Relaxed surfaces of GaBe17Cu6 (R3m)

Miller indices refer to the conventional cell with roughly a = 4.2 Å, c = 41.3 Å. A slab's termination, or an adsorbate's site, needn't be the most stable one. Unless it was free, the lattice is the bulk crystal's, which may come from another functional.

A (0001) slab with Cl added as an adsorbate (51 Be, 1 Cl, 18 Cu and 3 Ga atoms), relaxed in r2SCAN with the first 36 atoms held:
73
Lattice="0 7.3268 0 -6.3452 3.6634 0 0 0 26.5764" pbc="T T F"
Ga -4.23 2.442 5.83
Ga 0 2.442 5.83
Ga -2.115 6.106 5.83
Be -2.115 1.221 6.191
Be -4.23 4.885 6.191
Be 0 4.885 6.191
Cu 0 0 6.711
Cu -2.115 3.663 6.711
Cu -4.23 7.327 6.711
Be -3.158 1.823 8.019
Be -1.072 1.823 8.019
Be -4.23 3.68 8.019
Be 0 3.68 8.019
Be -5.273 5.487 8.019
Be -3.187 5.487 8.019
Be -1.043 5.487 8.019
Be -2.115 7.344 8.019
Be -5.302 9.15 8.019
Cu 0 0 9.312
Cu -2.115 3.663 9.312
Cu -4.23 7.327 9.312
Be -4.23 2.442 9.734
Be 0 2.442 9.734
Be -2.115 6.106 9.734
Cu -2.115 1.221 10.159
Cu -4.23 4.885 10.159
Cu 0 4.885 10.159
Be 0 1.221 11.448
Be -5.288 3.053 11.448
Be -3.172 3.053 11.448
Be -1.058 3.053 11.448
Be -2.115 4.884 11.448
Be -5.287 6.717 11.448
Be -3.173 6.717 11.448
Be -1.057 6.717 11.448
Be -4.23 8.547 11.448
Cu -2.117 1.222 12.747
Cu -4.23 4.882 12.747
Cu -6.343 8.549 12.747
Be -6.341 3.661 13.163
Be -2.119 3.661 13.163
Be -4.23 7.331 13.163
Cu -4.23 2.442 13.651
Cu 0 2.442 13.661
Cu -2.115 6.106 13.661
Be -1.053 0.608 14.869
Be -2.117 2.443 14.875
Be -5.287 4.272 14.875
Be -3.173 4.272 14.875
Be -1.062 4.272 14.869
Be -4.23 6.11 14.869
Be -5.286 7.939 14.875
Be -3.175 7.939 14.875
Be -6.343 9.77 14.875
Be 0 2.442 16.122
Be -2.115 6.106 16.122
Be -4.23 2.442 16.227
Be -2.103 1.214 16.575
Be -4.23 4.899 16.575
Be -0.012 4.877 16.575
Cu -6.325 3.652 16.991
Cu -2.135 3.652 16.991
Cu -4.23 7.35 16.991
Be -3.137 1.811 18.234
Be -0.983 1.806 18.198
Be -0.059 3.612 18.198
Be -4.23 3.704 18.234
Be -1.132 5.47 18.198
Be -5.303 5.572 18.198
Be -3.158 5.572 18.198
Be -2.056 7.275 18.198
Be -5.323 9.138 18.234
Cl -4.23 2.442 19.878

A (0001) slab with OH added as an adsorbate (51 Be, 18 Cu, 3 Ga, 1 H and 1 O atoms), relaxed in r2SCAN with the first 36 atoms held:
74
Lattice="0 7.3268 0 -6.3452 3.6634 0 0 0 26.5764" pbc="T T F"
Ga -4.23 2.442 5.83
Ga 0 2.442 5.83
Ga -2.115 6.106 5.83
Be -2.115 1.221 6.191
Be -4.23 4.885 6.191
Be 0 4.885 6.191
Cu 0 0 6.711
Cu -2.115 3.663 6.711
Cu -4.23 7.327 6.711
Be -3.158 1.823 8.019
Be -1.072 1.823 8.019
Be -4.23 3.68 8.019
Be 0 3.68 8.019
Be -5.273 5.487 8.019
Be -3.187 5.487 8.019
Be -1.043 5.487 8.019
Be -2.115 7.344 8.019
Be -5.302 9.15 8.019
Cu 0 0 9.312
Cu -2.115 3.663 9.312
Cu -4.23 7.327 9.312
Be -4.23 2.442 9.734
Be 0 2.442 9.734
Be -2.115 6.106 9.734
Cu -2.115 1.221 10.159
Cu -4.23 4.885 10.159
Cu 0 4.885 10.159
Be 0 1.221 11.448
Be -5.288 3.053 11.448
Be -3.172 3.053 11.448
Be -1.058 3.053 11.448
Be -2.115 4.884 11.448
Be -5.287 6.717 11.448
Be -3.173 6.717 11.448
Be -1.057 6.717 11.448
Be -4.23 8.547 11.448
Cu -2.115 1.221 12.753
Cu -4.229 4.885 12.752
Cu 0 4.885 12.753
Be -2.119 3.665 13.162
Be -4.226 7.33 13.162
Be -6.344 10.986 13.162
Cu -6.344 6.106 13.649
Cu -2.114 6.106 13.648
Cu -4.229 2.443 13.656
Be -2.106 2.45 14.878
Be -5.297 4.279 14.877
Be -3.177 4.269 14.883
Be -1.054 4.286 14.872
Be -4.221 6.099 14.872
Be -5.285 7.927 14.878
Be -3.174 7.946 14.884
Be -1.068 7.935 14.872
Be -6.337 9.768 14.884
Be -6.344 6.106 16.137
Be -2.114 6.107 16.145
Be -4.23 2.443 16.187
Be -2.11 1.281 16.631
Be -4.281 4.859 16.629
Be -6.296 8.516 16.63
Cu -2.062 3.725 16.896
Cu -4.204 7.251 16.897
Cu -0.076 7.343 16.897
Be -1.16 5.388 18.245
Be -3.214 5.641 18.246
Be -1.968 7.293 18.247
Be -1.417 2.17 18.415
Be -3.749 3.563 18.371
Be -5.397 5.028 18.408
Be -5.875 7.473 18.415
Be -3.502 8.792 18.373
Be -5.44 9.628 18.372
O -0.001 2.446 19.279
H -6.344 6.107 20.242

A (0001) slab (51 Be, 18 Cu and 3 Ga atoms), relaxed in r2SCAN with the first 36 atoms held:
72
Lattice="0 7.3268 0 -6.3452 3.6634 0 0 0 26.5764" pbc="T T F"
Ga -4.23 2.442 5.83
Ga 0 2.442 5.83
Ga -2.115 6.106 5.83
Be -2.115 1.221 6.191
Be -4.23 4.885 6.191
Be 0 4.885 6.191
Cu 0 0 6.711
Cu -2.115 3.663 6.711
Cu -4.23 7.327 6.711
Be -3.158 1.823 8.019
Be -1.072 1.823 8.019
Be -4.23 3.68 8.019
Be 0 3.68 8.019
Be -5.273 5.487 8.019
Be -3.187 5.487 8.019
Be -1.043 5.487 8.019
Be -2.115 7.344 8.019
Be -5.302 9.15 8.019
Cu 0 0 9.312
Cu -2.115 3.663 9.312
Cu -4.23 7.327 9.312
Be -4.23 2.442 9.734
Be 0 2.442 9.734
Be -2.115 6.106 9.734
Cu -2.115 1.221 10.159
Cu -4.23 4.885 10.159
Cu 0 4.885 10.159
Be 0 1.221 11.448
Be -5.288 3.053 11.448
Be -3.172 3.053 11.448
Be -1.058 3.053 11.448
Be -2.115 4.884 11.448
Be -5.287 6.717 11.448
Be -3.173 6.717 11.448
Be -1.057 6.717 11.448
Be -4.23 8.547 11.448
Cu -2.115 1.221 12.739
Cu -4.23 4.884 12.739
Cu 0 4.885 12.739
Be 0 0 13.164
Be -2.115 3.663 13.165
Be -4.23 7.327 13.165
Cu -4.23 2.442 13.652
Cu 0 2.442 13.651
Cu -2.115 6.106 13.652
Be -1.058 0.611 14.867
Be -2.115 2.442 14.867
Be -5.287 4.274 14.867
Be -3.173 4.274 14.867
Be -1.057 4.274 14.867
Be -4.23 6.105 14.868
Be 0 6.105 14.868
Be -5.288 7.938 14.867
Be -3.172 7.938 14.868
Be -4.23 2.442 16.134
Be 0 2.442 16.136
Be -2.115 6.106 16.135
Be -2.113 1.221 16.578
Be -4.231 4.885 16.578
Be 0.001 4.883 16.578
Cu 0 0 16.99
Cu -2.115 3.663 16.99
Cu -4.23 7.326 16.99
Be -1.031 1.859 18.212
Be -4.22 3.627 18.212
Be -5.325 5.505 18.212
Be -3.147 5.523 18.212
Be -1.095 5.503 18.212
Be -6.335 7.29 18.213
Be -2.103 7.29 18.212
Be -5.261 9.185 18.212
Be -3.208 9.168 18.212
